Relaxed structures from a DFT study of F on O's site in amorphous In-Ga-Zn oxide (In:Ga:Zn = 1:4:1)

They can include metastable forms and reference structures, such as a clean host or a free molecule. Learned potentials proposed many of the starting structures, and made any amorphous part.

A periodic cell (FGa48In12O101Zn12, charge +1), relaxed in r2SCAN:
174
Lattice="12.8 0 0 0 12.8 0 0 0 12.8" pbc="T T T"
O 8.577 12.775 0.054
O 7.459 4.584 0.191
O 5.474 0.099 0.278
Zn 11.966 5.674 0.289
O 8.47 9.882 0.344
O 11.098 10.748 0.289
O 4.914 3.927 0.404
O 12.78 3.866 0.449
O 2.703 5.955 0.362
O 11.763 1.242 0.594
Ga 5.368 1.998 0.56
O 9.584 2.98 0.63
In 7.006 11.41 0.622
Ga 1.619 10.677 0.691
Zn 1.7 7.616 0.864
Ga 2.682 0.812 1.177
O 10.335 5.566 1.244
Zn 8.71 1.386 1.288
Zn 1.47 4.648 1.347
O 10.809 8.364 1.33
Ga 4.321 8.838 1.329
O 7.888 6.839 1.479
Ga 9.836 9.997 1.609
O 2.878 11.859 1.629
O 6.834 2.192 1.731
O 2.554 9.189 1.678
In 4.246 5.383 1.772
O 0.385 6.454 1.788
O 5.737 9.978 1.778
O 4.11 1.675 2.014
Ga 7.089 4.1 1.963
O 4.983 7.274 2.007
O 1.485 1.858 2.129
Ga 10.097 3.976 2.088
Ga 9.601 7.139 2.077
Ga 12.475 1.768 2.211
O 0.543 11.085 2.409
Zn 6.775 8.02 2.474
O 7.165 12.073 2.625
O 2.639 4.416 2.909
O 8.774 8.85 2.895
O 10.112 11.324 2.911
O 9.341 1.201 3.141
O 11.478 3.153 3.091
O 8.559 4.115 3.105
O 5.707 4.599 3.093
In 5.706 0.91 3.23
Ga 2.146 11.51 3.289
Ga 12.401 6.987 3.36
Ga 11.869 11.446 3.453
O 12.126 0.574 3.622
Ga 6.083 10.633 3.596
O 10.568 6.642 3.692
In 2.681 2.392 3.917
O 0.163 8.632 3.928
Ga 8.547 12.409 3.902
O 4.932 11.977 4.132
O 6.195 8.839 4.171
Ga 10.671 1.319 4.417
O 3.15 7.344 4.441
O 2.836 10.253 4.414
O 2.192 0.155 4.53
Zn 8.238 2.814 4.476
Zn 12.466 4.123 4.463
Zn 2.347 5.591 4.506
O 4.682 2.337 4.64
Ga 1.933 8.686 4.579
O 7.27 1.1 4.666
O 0.396 5.888 4.685
Ga 8.754 9.333 4.652
O 7.719 10.909 4.846
Ga 5.241 4.243 4.879
O 1.003 2.877 5.093
O 10.486 9.707 5.151
O 12.571 11.182 5.16
Ga 9.937 6.676 5.438
In 4.988 7.786 5.456
O 9.83 12.681 5.477
O 5.925 5.923 5.635
O 9.952 2.448 5.688
O 3.531 4.54 5.703
O 8.461 7.762 5.68
Ga 12.184 9.21 5.668
O 6.81 3.534 5.794
Ga 0.862 12.555 5.812
In 3.761 11.569 5.868
O 9.179 5.112 6.09
In 6.013 1.572 6.338
O 11.396 7.397 6.323
O 1.104 8.744 6.29
O 5.384 10.321 6.408
O 11.957 4.381 6.498
Ga 7.355 5.178 6.528
Zn 10.318 11.042 6.597
Ga 12.677 6.143 6.832
O 0.016 0.932 6.916
Ga 9.074 0.943 6.898
Ga 0.341 2.773 6.864
Ga 7.083 11.105 6.851
O 4.378 0.424 6.994
O 1.913 11.536 6.979
O 7.444 0.093 7.146
Ga 10.136 3.747 7.115
O 3.801 8.35 7.128
O 1.7 6.226 7.23
O 8.639 10.082 7.211
Ga 2.955 4.824 7.441
Ga 8.057 8.352 7.45
O 11.859 10.079 7.638
O 6.326 7.869 7.744
Ga 2.103 8.012 7.679
O 8.779 2.481 7.924
O 1.734 3.442 7.923
Ga 5.153 9.324 8.083
F 10.261 12.727 8.074
Ga 0.821 10.712 8.208
O 11.645 2.638 8.336
O 5.831 2.219 8.408
O 7.348 5.352 8.361
O 10.213 4.889 8.642
O 9.197 7.537 8.615
O 6.443 10.615 8.617
Ga 4.445 0.971 8.729
O 12.45 7.014 8.661
O 3.978 5.335 8.825
In 11.024 8.496 8.777
Zn 5.67 6.207 8.893
O 1.64 9.264 8.988
In 12.021 0.716 9.132
Ga 7.467 2.28 9.292
Ga 8.819 5.859 9.374
O 0.539 11.985 9.502
O 2.947 1.627 9.582
Ga 11.431 3.973 9.612
Ga 1.535 3.151 9.765
O 4.55 8.861 9.767
O 7.789 0.616 10.037
O 0.294 4.621 9.994
Ga 6.762 11.779 9.959
O 5.015 12.606 10.025
Ga 0.451 6.45 10.22
O 2.163 7.054 10.408
O 8.493 11.063 10.474
O 7.745 3.492 10.648
O 0.372 1.927 10.659
O 10.455 9.019 10.732
In 2.681 9.09 10.857
O 10.927 0.179 10.962
O 5.621 5.747 10.965
Zn 1.695 12.591 10.952
O 2.674 3.812 11.091
In 3.54 5.721 11.145
Ga 9.122 12.693 11.116
Ga 3.682 2.307 11.152
O 10.729 3.366 11.169
O 9.059 5.788 11.184
O 7.367 8.219 11.191
Ga 5.691 8.969 11.211
Ga 8.758 9.485 11.344
O 5.477 2.342 11.42
O 5.995 10.798 11.563
O 2.96 11.06 11.599
Ga 6.181 4.115 11.665
O 12.257 6.886 11.678
Ga 4.486 12.077 11.747
Ga 9.074 4.016 11.933
Ga 12.125 2.577 12.118
O 3.021 0.916 12.173
O 4.287 8.468 12.295
In 11.784 8.847 12.333
Zn 7.727 6.648 12.382
O 1.053 9.168 12.397
O 0.753 12.114 12.593
Ga 11.754 12.338 12.553

A periodic cell (FGa48In12O101Zn12, charge +1), relaxed in HSE06:
174
Lattice="12.8 0 0 0 12.8 0 0 0 12.8" pbc="T T T"
O 8.547 12.788 0.039
O 7.477 4.583 0.189
O 5.45 0.082 0.261
Zn 11.959 5.677 0.3
O 11.106 10.751 0.3
O 12.789 3.871 0.438
O 2.728 5.944 0.359
O 8.47 9.919 0.352
O 4.977 3.929 0.468
O 11.794 1.24 0.58
Ga 5.355 1.977 0.566
O 9.59 2.973 0.613
In 6.991 11.421 0.626
Zn 1.708 7.6 0.847
Ga 1.538 10.639 0.787
Ga 2.675 0.785 1.167
Zn 8.692 1.392 1.282
Zn 1.479 4.659 1.336
O 10.335 5.567 1.261
O 10.796 8.372 1.322
Ga 4.312 8.85 1.335
O 7.898 6.867 1.468
Ga 9.833 10.001 1.614
O 2.841 11.836 1.635
O 6.815 2.171 1.734
O 2.543 9.164 1.702
In 4.251 5.39 1.78
O 0.386 6.457 1.786
O 5.731 9.982 1.784
Ga 7.048 4.077 1.944
O 4.103 1.64 2.008
O 4.975 7.279 1.99
O 1.486 1.83 2.138
Ga 10.077 3.97 2.075
Ga 9.601 7.144 2.081
Ga 12.473 1.766 2.209
Zn 6.767 8.025 2.473
O 0.534 11.069 2.463
O 7.143 12.077 2.627
O 2.647 4.411 2.901
O 8.778 8.853 2.903
O 10.108 11.315 2.924
O 9.32 1.189 3.135
O 11.468 3.149 3.075
O 8.532 4.091 3.074
O 5.705 4.616 3.105
In 5.688 0.905 3.241
Ga 2.15 11.529 3.316
Ga 12.408 6.976 3.364
Ga 11.852 11.45 3.492
O 12.103 0.577 3.612
Ga 6.075 10.631 3.6
O 10.571 6.653 3.691
In 2.673 2.392 3.907
O 0.166 8.618 3.94
Ga 8.526 12.411 3.901
O 4.923 11.973 4.138
O 6.164 8.84 4.173
Ga 10.647 1.318 4.399
O 3.143 7.348 4.447
O 2.829 10.267 4.431
O 2.183 0.162 4.545
Zn 8.226 2.82 4.472
Zn 12.461 4.108 4.463
Zn 2.342 5.589 4.498
O 4.664 2.347 4.631
Ga 1.936 8.696 4.568
O 7.25 1.106 4.661
O 0.394 5.868 4.665
Ga 8.775 9.346 4.652
O 7.714 10.903 4.835
Ga 5.234 4.248 4.881
O 1.012 2.878 5.093
O 10.504 9.709 5.154
O 12.559 11.2 5.193
Ga 9.942 6.678 5.433
In 4.98 7.767 5.442
O 9.817 12.687 5.468
O 5.93 5.926 5.639
O 9.95 2.451 5.674
O 3.536 4.565 5.712
O 8.482 7.775 5.678
Ga 12.19 9.189 5.677
O 6.799 3.537 5.794
Ga 0.875 12.552 5.838
In 3.77 11.572 5.881
O 9.179 5.117 6.088
In 6.013 1.577 6.332
O 11.413 7.383 6.307
O 1.119 8.765 6.284
O 5.383 10.342 6.431
O 11.964 4.378 6.506
Ga 7.356 5.176 6.526
Zn 10.335 11.044 6.595
O 0.052 0.939 6.94
Ga 9.075 0.941 6.893
Ga 0.354 2.775 6.863
Ga 12.665 6.137 6.864
Ga 7.085 11.109 6.851
O 4.386 0.438 6.984
O 1.926 11.529 6.992
O 7.444 0.097 7.127
Ga 10.138 3.743 7.107
O 3.829 8.336 7.121
O 1.687 6.244 7.239
O 8.641 10.088 7.19
Ga 2.946 4.843 7.44
Ga 8.073 8.359 7.443
Ga 2.124 8.027 7.653
O 11.865 10.056 7.655
O 6.352 7.871 7.753
O 8.787 2.479 7.911
O 1.73 3.464 7.924
Ga 5.177 9.312 8.084
F 10.281 12.736 8.056
Ga 0.827 10.698 8.212
O 11.646 2.632 8.333
O 5.851 2.222 8.393
O 7.358 5.359 8.356
O 10.217 4.876 8.634
O 9.217 7.547 8.605
O 6.465 10.607 8.619
Ga 4.459 0.988 8.717
O 12.424 7.013 8.679
O 3.961 5.363 8.822
In 11.027 8.509 8.814
Zn 5.675 6.195 8.902
O 1.656 9.251 8.981
In 12.033 0.725 9.138
Ga 7.48 2.274 9.282
Ga 8.837 5.866 9.353
O 0.521 11.977 9.492
O 2.968 1.653 9.559
Ga 11.437 3.963 9.605
Ga 1.535 3.163 9.762
O 4.565 8.847 9.764
Ga 6.79 11.783 9.943
O 7.821 0.612 10.013
O 0.29 4.632 9.986
O 5.061 12.636 10.003
Ga 0.442 6.457 10.231
O 2.148 7.061 10.459
O 8.513 11.066 10.473
O 0.362 1.949 10.642
O 7.727 3.461 10.66
O 10.452 9.023 10.754
In 2.692 9.095 10.855
O 10.934 0.175 10.965
O 5.594 5.717 10.97
Zn 1.692 12.513 10.96
Ga 3.658 2.29 11.15
O 2.673 3.809 11.09
In 3.527 5.71 11.126
Ga 9.129 12.694 11.119
O 10.733 3.371 11.163
O 9.049 5.769 11.16
O 7.368 8.234 11.215
Ga 5.695 8.984 11.21
Ga 8.753 9.5 11.362
O 5.439 2.354 11.452
O 6.018 10.808 11.546
O 2.997 11.075 11.469
Ga 6.179 4.108 11.686
O 12.252 6.896 11.686
Ga 4.507 12.072 11.698
Ga 9.066 4.001 11.916
Ga 12.128 2.587 12.113
O 2.992 0.912 12.167
O 4.283 8.523 12.299
In 11.781 8.848 12.344
Zn 7.751 6.643 12.379
O 1.048 9.175 12.417
Ga 11.763 12.335 12.548
O 0.754 12.067 12.609

A periodic cell (FGa48In12O101Zn12, charge -1), relaxed in r2SCAN:
174
Lattice="12.8 0 0 0 12.8 0 0 0 12.8" pbc="T T T"
O 8.612 12.797 0.094
O 7.657 4.574 0.225
Zn 11.961 5.652 0.296
O 2.737 5.867 0.321
O 8.457 9.901 0.298
O 11.098 10.72 0.313
O 5.506 0.116 0.37
O 0.022 3.876 0.433
Ga 5.344 2.004 0.533
Ga 1.769 10.66 0.54
O 11.911 1.168 0.571
O 5.233 4.006 0.617
In 7.018 11.444 0.624
O 9.714 2.901 0.651
Zn 1.725 7.574 0.781
Ga 2.712 0.897 1.161
O 10.317 5.533 1.245
Ga 4.325 8.825 1.247
O 10.768 8.336 1.304
Zn 8.768 1.361 1.411
Zn 1.477 4.637 1.377
O 7.86 6.928 1.359
O 2.563 9.153 1.639
Ga 9.794 9.968 1.589
O 2.838 11.937 1.621
O 5.745 9.973 1.742
O 6.848 2.127 1.765
In 4.251 5.423 1.826
O 0.388 6.452 1.777
Ga 6.977 4.042 1.929
Ga 9.556 7.11 2.035
O 4.115 1.755 2.056
O 1.476 1.911 2.119
Ga 10.061 3.952 2.123
O 4.944 7.313 2.105
Ga 12.449 1.782 2.223
O 0.508 11.081 2.249
Zn 6.758 8.07 2.413
O 7.192 12.063 2.659
O 2.65 4.451 2.925
O 8.729 8.837 2.889
O 10.061 11.278 2.899
O 11.533 3.219 3.055
O 8.492 4.071 3.09
O 5.686 4.595 3.186
Ga 2.053 11.514 3.201
In 5.71 0.948 3.282
O 9.424 1.2 3.313
Ga 12.356 6.986 3.335
Ga 11.84 11.405 3.294
O 12.089 0.511 3.517
Ga 6.086 10.654 3.565
O 10.513 6.646 3.675
In 2.701 2.41 3.889
O 0.072 8.647 3.876
Ga 8.535 12.446 3.982
O 4.904 11.975 4.074
O 6.219 8.864 4.162
O 2.749 10.262 4.339
O 2.154 0.159 4.445
Zn 8.269 2.706 4.436
Zn 12.489 4.118 4.444
O 3.094 7.362 4.435
Zn 2.309 5.588 4.547
Ga 1.845 8.687 4.497
Ga 8.654 9.332 4.645
O 0.352 5.904 4.677
O 7.205 1.091 4.769
Ga 10.874 1.165 4.753
O 4.641 2.304 4.772
O 7.678 10.939 4.904
Ga 5.238 4.264 4.955
O 12.533 11.133 5.005
O 1.146 3.048 5.126
O 10.367 9.669 5.216
Ga 9.911 6.737 5.435
In 4.932 7.83 5.413
Ga 0.723 12.574 5.62
O 9.77 12.621 5.602
O 9.884 2.433 5.729
O 3.557 4.629 5.737
O 5.933 5.994 5.672
O 8.41 7.779 5.728
Ga 12.12 9.286 5.694
In 3.686 11.563 5.741
O 6.745 3.534 5.916
O 9.16 5.151 6.079
O 12.385 1.113 6.16
O 1.061 8.781 6.207
O 11.387 7.379 6.326
O 5.317 10.282 6.354
O 11.926 4.335 6.511
Ga 7.341 5.203 6.546
In 5.856 1.626 6.576
Zn 10.16 10.965 6.717
Ga 0.33 2.781 6.841
Ga 12.642 6.116 6.839
Ga 6.956 11.162 6.869
O 1.786 11.74 6.901
Ga 8.985 0.96 6.954
O 4.343 0.217 7.104
Ga 10.064 3.782 7.058
O 3.743 8.384 7.131
O 7.331 0.162 7.224
O 1.665 6.278 7.206
O 8.463 10.122 7.349
Ga 2.941 4.895 7.462
Ga 8.057 8.342 7.518
Ga 2.007 8.101 7.627
O 11.743 10.065 7.579
O 1.742 3.484 7.908
O 6.325 7.939 7.888
O 8.761 2.517 7.96
Ga 5.09 9.356 8.077
F 10.094 12.764 8.177
O 11.936 2.406 8.397
O 7.434 5.391 8.374
Ga 0.928 11.07 8.431
O 9.273 7.492 8.588
O 6.155 10.861 8.604
O 5.772 2.441 8.672
O 10.307 4.742 8.666
O 12.395 6.878 8.693
O 4.028 5.519 8.754
In 11.099 8.486 8.772
Ga 3.633 12.754 8.763
Zn 5.765 6.252 8.925
O 1.405 9.291 8.95
In 12.072 0.366 9.141
O 2.929 1.565 9.368
Ga 7.512 2.369 9.363
Ga 8.946 5.803 9.382
Ga 11.595 3.803 9.568
O 2.359 11.701 9.566
Ga 1.735 3.072 9.794
O 4.484 8.984 9.777
Ga 6.676 11.896 10
O 7.758 0.688 10.107
Ga 4.488 2.283 10.111
O 0.428 4.524 10.081
O 4.932 0.047 10.16
Ga 0.478 6.381 10.238
O 2.168 7.065 10.414
O 8.445 11.12 10.436
O 7.905 3.602 10.645
O 3.239 3.684 10.703
O 10.469 9.068 10.712
O 0.559 1.872 10.775
In 2.612 9.183 10.757
O 10.93 0.139 10.987
Zn 1.744 0.211 10.996
O 5.724 5.748 10.982
In 3.607 5.72 11.068
O 7.358 8.288 11.097
Ga 9.11 12.717 11.138
O 10.837 3.323 11.159
O 9.185 5.832 11.194
Ga 5.662 9.041 11.212
Ga 8.752 9.536 11.287
O 5.669 2.427 11.512
O 5.986 10.874 11.551
Ga 6.338 4.17 11.74
O 12.248 6.85 11.669
Ga 4.391 12.163 11.889
Ga 9.22 4.034 11.979
Ga 12.219 2.545 12.133
O 3.214 10.754 12.05
O 3.151 0.897 12.194
O 0.753 11.903 12.249
Zn 7.751 6.694 12.268
O 4.396 8.26 12.273
In 11.788 8.826 12.327
O 1.057 9.093 12.345
Ga 11.805 12.273 12.539

A periodic cell (FGa48In12O101Zn12, charge -1), relaxed in HSE06:
174
Lattice="12.8 0 0 0 12.8 0 0 0 12.8" pbc="T T T"
O 8.596 0.002 0.088
O 7.658 4.577 0.223
Zn 11.963 5.664 0.308
O 2.758 5.876 0.326
O 8.457 9.924 0.307
O 11.097 10.726 0.305
O 5.505 0.112 0.357
O 0.039 3.892 0.415
Ga 5.341 1.995 0.532
Ga 1.78 10.661 0.528
O 11.923 1.177 0.564
O 9.706 2.904 0.645
O 5.248 4.003 0.634
In 7.01 11.449 0.631
Zn 1.726 7.584 0.792
Ga 2.715 0.888 1.166
Ga 4.337 8.823 1.245
O 10.325 5.54 1.259
O 10.76 8.347 1.294
Zn 8.757 1.364 1.407
Zn 1.489 4.657 1.365
O 7.877 6.933 1.367
O 2.578 9.164 1.621
Ga 9.794 9.973 1.589
O 2.824 11.933 1.621
O 5.75 9.968 1.749
O 6.838 2.121 1.767
In 4.263 5.416 1.825
O 0.392 6.464 1.785
Ga 6.972 4.033 1.925
Ga 9.566 7.119 2.044
O 4.119 1.743 2.051
O 1.476 1.895 2.127
Ga 10.062 3.953 2.111
O 4.948 7.303 2.084
Ga 12.449 1.771 2.226
O 0.502 11.069 2.266
Zn 6.758 8.065 2.424
O 7.178 12.066 2.659
O 2.662 4.446 2.915
O 8.727 8.834 2.894
O 10.066 11.265 2.903
O 11.539 3.22 3.035
O 8.492 4.052 3.074
O 5.691 4.599 3.188
Ga 2.046 11.506 3.201
In 5.698 0.944 3.283
O 9.415 1.185 3.317
Ga 11.839 11.395 3.309
Ga 12.364 6.981 3.352
O 12.072 0.506 3.514
Ga 6.08 10.649 3.569
O 10.519 6.654 3.676
In 2.694 2.409 3.885
O 0.078 8.635 3.903
Ga 8.516 12.444 3.982
O 4.902 11.974 4.073
O 6.181 8.862 4.171
O 2.143 0.152 4.439
Zn 8.281 2.686 4.418
Zn 12.492 4.101 4.446
O 3.084 7.371 4.436
O 2.74 10.27 4.352
Zn 2.31 5.589 4.531
Ga 1.843 8.697 4.523
Ga 8.667 9.336 4.643
O 0.354 5.884 4.671
O 7.188 1.094 4.759
Ga 10.867 1.144 4.761
O 4.625 2.308 4.761
O 7.672 10.93 4.889
Ga 5.229 4.261 4.95
O 12.521 11.133 5.022
O 1.149 3.035 5.126
O 10.374 9.659 5.209
Ga 9.911 6.734 5.43
In 4.918 7.806 5.405
Ga 0.723 12.566 5.621
O 9.753 12.619 5.605
O 9.884 2.425 5.726
O 3.555 4.644 5.736
O 5.933 5.991 5.669
O 8.418 7.781 5.722
Ga 12.114 9.276 5.718
In 3.688 11.579 5.737
O 6.722 3.531 5.921
O 9.152 5.149 6.075
O 12.388 1.11 6.151
O 1.062 8.792 6.226
O 11.392 7.356 6.314
O 5.304 10.313 6.374
O 11.927 4.328 6.523
Ga 7.333 5.191 6.542
In 5.855 1.631 6.565
Zn 10.152 10.95 6.711
Ga 0.329 2.774 6.841
Ga 12.637 6.112 6.859
Ga 6.947 11.165 6.875
O 1.798 11.745 6.893
Ga 8.979 0.955 6.954
Ga 10.056 3.781 7.045
O 4.347 0.238 7.093
O 3.76 8.371 7.123
O 7.322 0.167 7.204
O 1.655 6.292 7.223
O 8.449 10.115 7.324
Ga 2.928 4.903 7.455
Ga 8.056 8.338 7.506
Ga 2.023 8.114 7.629
O 11.705 10.027 7.582
O 1.73 3.493 7.903
O 6.332 7.937 7.896
O 8.76 2.511 7.954
Ga 5.1 9.352 8.075
F 10.096 12.766 8.172
O 11.954 2.381 8.407
O 7.436 5.391 8.366
Ga 0.987 11.099 8.449
O 9.27 7.491 8.582
O 6.177 10.847 8.613
O 5.782 2.448 8.67
O 10.303 4.722 8.66
O 4.021 5.508 8.745
O 12.386 6.899 8.704
Ga 3.665 0.005 8.766
In 11.08 8.488 8.797
Zn 5.759 6.237 8.92
O 1.465 9.321 8.955
In 12.062 0.345 9.14
O 2.967 1.616 9.35
Ga 7.515 2.354 9.36
Ga 8.951 5.801 9.364
Ga 11.589 3.781 9.562
O 2.374 11.776 9.556
Ga 1.728 3.084 9.787
O 4.494 8.986 9.776
Ga 6.68 11.886 10.005
O 7.767 0.675 10.097
Ga 4.49 2.358 10.095
O 0.409 4.529 10.065
O 4.95 0.032 10.156
Ga 0.465 6.382 10.243
O 2.159 7.056 10.428
O 8.45 11.116 10.445
O 7.892 3.572 10.658
O 3.218 3.712 10.704
O 10.463 9.058 10.731
O 0.574 1.884 10.777
In 2.635 9.155 10.779
O 10.928 0.125 10.984
Zn 1.744 0.22 11.013
O 5.698 5.726 10.977
In 3.598 5.723 11.071
O 7.364 8.291 11.124
Ga 9.108 12.711 11.143
O 10.842 3.313 11.158
O 9.178 5.806 11.174
Ga 5.672 9.046 11.207
Ga 8.751 9.542 11.305
O 5.641 2.444 11.516
O 5.995 10.87 11.558
O 12.252 6.864 11.677
Ga 6.338 4.172 11.751
Ga 4.393 12.169 11.872
Ga 9.212 4.015 11.964
O 3.204 10.768 12.021
Ga 12.234 2.557 12.132
O 3.152 0.896 12.203
Zn 7.788 6.691 12.281
O 4.394 8.285 12.266
In 11.791 8.836 12.334
O 1.056 9.098 12.343
O 0.753 11.908 12.261
Ga 11.808 12.278 12.539

A periodic cell (Ga48In12O102Zn12), relaxed in r2SCAN:
174
Lattice="12.8 0 0 0 12.8 0 0 0 12.8" pbc="T T T"
O 8.528 0.054 0.045
O 7.589 4.661 0.152
O 2.731 5.826 0.295
O 5.442 0.085 0.404
O 0.007 3.898 0.382
Zn 11.92 5.658 0.35
Ga 1.895 10.646 0.408
O 11.091 10.766 0.424
Ga 5.252 1.998 0.461
O 5.172 4.01 0.54
O 8.495 9.953 0.475
O 11.782 1.221 0.638
O 9.63 2.993 0.599
In 7 11.453 0.634
Zn 1.758 7.562 0.764
Ga 2.607 0.81 1.083
Zn 8.615 1.473 1.263
O 10.277 5.633 1.271
Ga 4.37 8.832 1.325
Zn 1.442 4.629 1.376
O 7.919 7.002 1.495
O 10.84 8.425 1.47
O 2.584 9.179 1.576
O 6.749 2.178 1.714
O 2.702 11.865 1.654
Ga 6.888 4.096 1.834
In 4.21 5.417 1.792
O 0.426 6.472 1.751
O 5.788 9.954 1.789
Ga 9.848 10.078 1.772
O 4.014 1.712 1.966
O 1.423 1.883 2.071
Ga 9.975 4.032 2.087
O 4.95 7.288 2.107
Ga 12.411 1.843 2.24
Ga 9.608 7.219 2.173
Zn 6.776 8.048 2.547
O 7.147 12.108 2.635
O 0.244 11.066 2.758
O 2.623 4.416 2.913
O 11.441 3.268 2.953
O 8.388 4.144 3.033
O 5.652 4.648 3.144
O 8.891 8.927 3.102
O 10.003 11.482 3.059
In 5.599 0.885 3.171
O 9.173 1.379 3.181
Ga 1.918 11.51 3.273
Ga 12.44 6.844 3.366
Ga 6.133 10.634 3.595
O 12.061 0.752 3.747
O 10.591 6.59 3.724
In 2.703 2.408 3.782
Ga 11.674 11.394 3.883
O 4.893 11.922 4.039
Ga 8.441 12.513 3.966
O 0.155 8.455 4.099
O 6.171 8.85 4.213
Zn 7.878 2.771 4.254
O 2.184 0.227 4.398
Ga 10.504 1.474 4.433
O 2.73 10.284 4.375
Zn 2.27 5.564 4.535
O 3.108 7.317 4.506
O 4.629 2.383 4.616
O 0.349 5.622 4.554
Ga 1.93 8.688 4.614
O 7.064 1.081 4.711
Zn 12.228 3.949 4.661
Ga 5.194 4.247 4.906
Ga 8.916 9.492 4.875
O 7.693 10.966 4.866
O 0.884 2.599 5.145
O 10.772 9.946 5.162
Ga 0.604 0.599 5.307
In 4.997 7.73 5.441
O 9.659 0.152 5.504
Ga 9.973 6.583 5.45
O 10.745 2.824 5.584
O 12.448 11.822 5.57
O 3.503 4.595 5.74
O 5.959 5.903 5.675
O 8.622 7.782 5.705
In 3.759 11.537 5.744
Ga 12.185 8.934 5.848
O 6.745 3.49 5.855
O 9.206 5.056 6.133
O 11.439 7.285 6.403
O 1.186 8.921 6.37
O 5.393 10.397 6.446
In 5.856 1.578 6.511
Ga 7.372 5.113 6.558
Zn 10.833 11.337 6.716
O 4.077 0.558 6.8
O 12.186 4.451 6.827
Ga 7.102 11.095 6.853
O 8.675 10.033 7.008
Ga 0.492 2.88 7.068
Ga 10.199 3.695 7.128
O 3.886 8.381 7.107
O 7.302 0.095 7.23
Ga 9.045 0.688 7.235
O 0.879 1.01 7.17
Ga 12.67 6.145 7.226
O 1.711 6.309 7.272
O 2.348 11.444 7.377
Ga 3.024 4.924 7.494
Ga 8.146 8.328 7.469
Ga 2.218 8.046 7.682
O 11.963 9.912 7.731
Ga 2.56 0.438 7.838
O 8.824 2.46 7.783
O 6.406 7.912 7.761
O 1.942 3.495 8.04
Ga 5.218 9.373 8.082
O 10.391 12.604 8.1
Ga 0.913 10.63 8.218
O 11.821 2.511 8.377
O 7.434 5.376 8.372
O 5.81 2.366 8.597
O 10.296 4.775 8.687
O 9.28 7.526 8.66
O 6.526 10.633 8.665
O 4.066 5.6 8.766
Zn 5.803 6.332 8.94
O 12.392 6.955 8.902
In 11.048 8.53 9.026
O 1.663 9.151 9.054
In 11.948 0.587 9.245
Ga 7.553 2.371 9.269
O 2.78 1.277 9.443
Ga 8.923 5.808 9.394
O 0.625 11.971 9.467
Ga 11.608 3.898 9.612
O 4.638 8.851 9.761
O 7.923 0.678 9.932
Ga 1.773 2.981 9.902
Ga 4.57 1.884 10.016
Ga 6.732 11.888 9.967
O 0.471 4.533 10.099
O 5.076 0.029 10.16
Ga 0.515 6.377 10.405
O 2.233 6.936 10.524
O 8.475 11.116 10.544
O 3.353 3.477 10.644
O 7.907 3.61 10.563
O 0.462 1.864 10.765
In 2.786 8.973 10.847
O 5.713 5.745 10.947
O 10.479 9.1 10.91
Zn 1.705 0.032 10.957
In 3.633 5.507 11.034
O 10.96 0.155 11.088
O 10.803 3.311 11.133
Ga 9.142 12.735 11.139
O 9.216 5.843 11.197
Ga 5.759 9.021 11.23
O 7.438 8.273 11.257
O 5.695 2.378 11.464
Ga 8.771 9.579 11.477
Ga 6.309 4.14 11.649
O 5.997 10.849 11.568
O 3.057 10.928 11.68
O 12.26 6.901 11.775
Ga 4.448 12.175 11.797
Ga 9.189 4.059 11.914
O 3.126 0.853 12.135
Ga 12.146 2.54 12.155
O 4.392 8.418 12.306
O 1.094 9.112 12.315
Zn 7.848 6.681 12.404
In 11.829 8.873 12.501
O 0.786 12.046 12.538
Ga 11.802 12.307 12.672
